Relaxed structures from a DFT study of these cases:
- a single Cu adatom on a free monolayer of MoS2, with one top S in 16 missing
- a 2-atom Cu cluster on a free monolayer of MoS2, with one top S in 16 missing
- a 3-atom Cu cluster on a free monolayer of MoS2, with one top S in 16 missing
- a 4-atom Cu cluster on a free monolayer of MoS2, with one top S in 16 missing
- a 5-atom Cu cluster on a free monolayer of MoS2, with one top S in 16 missing
- a 6-atom Cu cluster on a free monolayer of MoS2, with one top S in 16 missing

They can include metastable forms and reference structures, such as a clean host or a free molecule. Learned potentials proposed many of the starting structures, and made any amorphous part.

A slab (Cu6Mo16S31), relaxed in rev-vdW-DF2 with the first atom held:
53
Lattice="12.6927 0 0 -6.3464 10.9922 0 0 0 21.7" pbc="T T F"
S 1.587 0.916 2.052
S 4.686 6.353 1.929
S 3.154 3.631 2.015
S 6.335 3.615 2
S 9.534 3.62 2.045
S -0.026 3.654 2.038
S -1.616 6.415 2.047
S 1.556 6.403 1.998
S 7.956 6.39 1.967
S 0.009 9.177 2.047
S 3.213 9.179 2.048
S 6.36 9.187 2.027
S 4.76 0.887 2.052
S 7.958 0.895 2.068
S 11.102 0.882 2.083
S -3.214 9.174 2.101
Mo 6.254 7.278 3.421
Mo 7.915 4.551 3.544
Mo 0.006 1.841 3.624
Mo 3.179 1.832 3.61
Mo 6.348 1.812 3.61
Mo 9.524 1.812 3.647
Mo -1.597 4.579 3.617
Mo 1.573 4.577 3.583
Mo 4.743 4.562 3.556
Mo -3.209 7.314 3.617
Mo 0.002 7.334 3.585
Mo 3.162 7.296 3.555
Mo 4.846 10.045 3.641
Mo -1.577 10.068 3.632
Mo 1.612 10.061 3.627
Mo -4.841 10.153 3.631
S 7.784 6.409 5.042
S 6.333 3.663 5.138
S 1.587 6.41 5.142
S 4.73 6.425 5.133
S 4.768 0.915 5.186
S 7.928 0.896 5.196
S 11.141 0.904 5.237
S 1.589 0.985 5.237
S 0.002 3.68 5.176
S 3.174 3.682 5.15
S 9.489 3.701 5.195
S -1.559 6.426 5.173
S 0.019 9.14 5.187
S 3.241 9.103 5.168
S -3.227 9.181 5.206
Cu 6.103 8.158 5.89
Cu 6.376 10.445 5.996
Cu -2.842 7.322 6.827
Cu 9.217 4.995 7.11
Cu -4.679 9.074 7.084
Cu 7.615 6.775 7.431

A slab (Cu6Mo16S31, net moment 2 μB), relaxed in PBEsol with the first atom held:
53
Lattice="12.6927 0 0 -6.3464 10.9922 0 0 0 21.7" pbc="T T F"
S 1.587 0.916 2.052
S 4.733 0.902 2.048
S 7.902 0.893 2.005
S 11.117 0.913 2.01
S 0.027 3.674 2.018
S 3.173 3.66 2.049
S 6.309 3.652 2.005
S 9.535 3.675 1.957
S -1.566 6.433 2.018
S 7.934 6.426 2.01
S -0.006 9.165 2.049
S 1.625 6.436 2.072
S 4.752 6.422 2.083
S 6.322 9.149 2.118
S -3.173 9.162 2.052
S 3.176 9.152 2.083
Mo 9.495 1.853 3.507
Mo -1.581 4.585 3.542
Mo 7.937 4.552 3.507
Mo 3.17 1.839 3.607
Mo 6.334 1.827 3.564
Mo -0.011 1.854 3.578
Mo 1.592 4.587 3.594
Mo 4.759 4.566 3.596
Mo -3.161 7.309 3.579
Mo 0.007 7.333 3.594
Mo 6.37 7.282 3.6
Mo -4.758 10.079 3.584
Mo -1.583 10.073 3.607
Mo 1.572 10.086 3.596
Mo 4.729 10.124 3.6
Mo 3.19 7.34 3.657
S 1.546 0.915 5.146
S 4.77 0.924 5.138
S 7.936 0.947 5.101
S 11.047 1.031 5.112
S -0.015 3.687 5.117
S 3.17 3.667 5.15
S 6.372 3.655 5.1
S 9.513 3.663 5.067
S 8 6.307 5.111
S -1.576 6.39 5.118
S -3.196 9.128 5.146
S 0 9.159 5.15
S 1.572 6.406 5.155
S 4.777 6.376 5.2
S 3.148 9.196 5.2
Cu 6.33 9.153 5.392
Cu 6.447 7.041 6.531
Cu 4.559 10.31 6.531
Cu 0.48 0.008 6.842
Cu -4.515 8.658 6.842
Cu 6.034 8.982 7.809

A slab (Cu6Mo16S31, net moment 2 μB), relaxed in rev-vdW-DF2 with the first atom held:
53
Lattice="12.6927 0 0 -6.3464 10.9922 0 0 0 21.7" pbc="T T F"
S 1.587 0.916 2.052
S 7.9 0.891 2.013
S 11.113 0.911 2.012
S 0.025 3.673 2.026
S 6.307 3.651 2.014
S 9.532 3.673 1.965
S -1.568 6.431 2.026
S 7.931 6.424 2.013
S 4.732 0.901 2.055
S 3.172 3.662 2.059
S 1.622 6.434 2.08
S 4.752 6.421 2.085
S -3.173 9.161 2.054
S -0.005 9.163 2.059
S 3.175 9.152 2.084
S 6.327 9.151 2.098
Mo 9.492 1.85 3.533
Mo 7.934 4.55 3.534
Mo -0.011 1.848 3.599
Mo 3.167 1.837 3.632
Mo 6.33 1.825 3.593
Mo -1.584 4.583 3.57
Mo 1.591 4.585 3.624
Mo 4.759 4.57 3.624
Mo -3.165 7.311 3.6
Mo 0.005 7.332 3.623
Mo 6.365 7.298 3.615
Mo -4.765 10.075 3.599
Mo -1.586 10.071 3.633
Mo 1.576 10.083 3.623
Mo 4.741 10.111 3.615
Mo 3.193 7.341 3.677
S 7.933 0.943 5.149
S 11.048 1.012 5.141
S 6.368 3.654 5.149
S 9.511 3.661 5.115
S 7.985 6.316 5.143
S 1.54 0.902 5.19
S 4.764 0.921 5.186
S -0.017 3.68 5.163
S 3.17 3.666 5.197
S -1.581 6.391 5.164
S 1.577 6.408 5.201
S 4.786 6.392 5.242
S -3.21 9.129 5.191
S 0 9.159 5.198
S 3.167 9.197 5.242
Cu 6.348 9.165 5.489
Cu 6.461 7.034 6.687
Cu 4.559 10.327 6.688
Cu 0.495 0.053 7
Cu -4.469 8.654 7
Cu 6.054 8.995 7.973
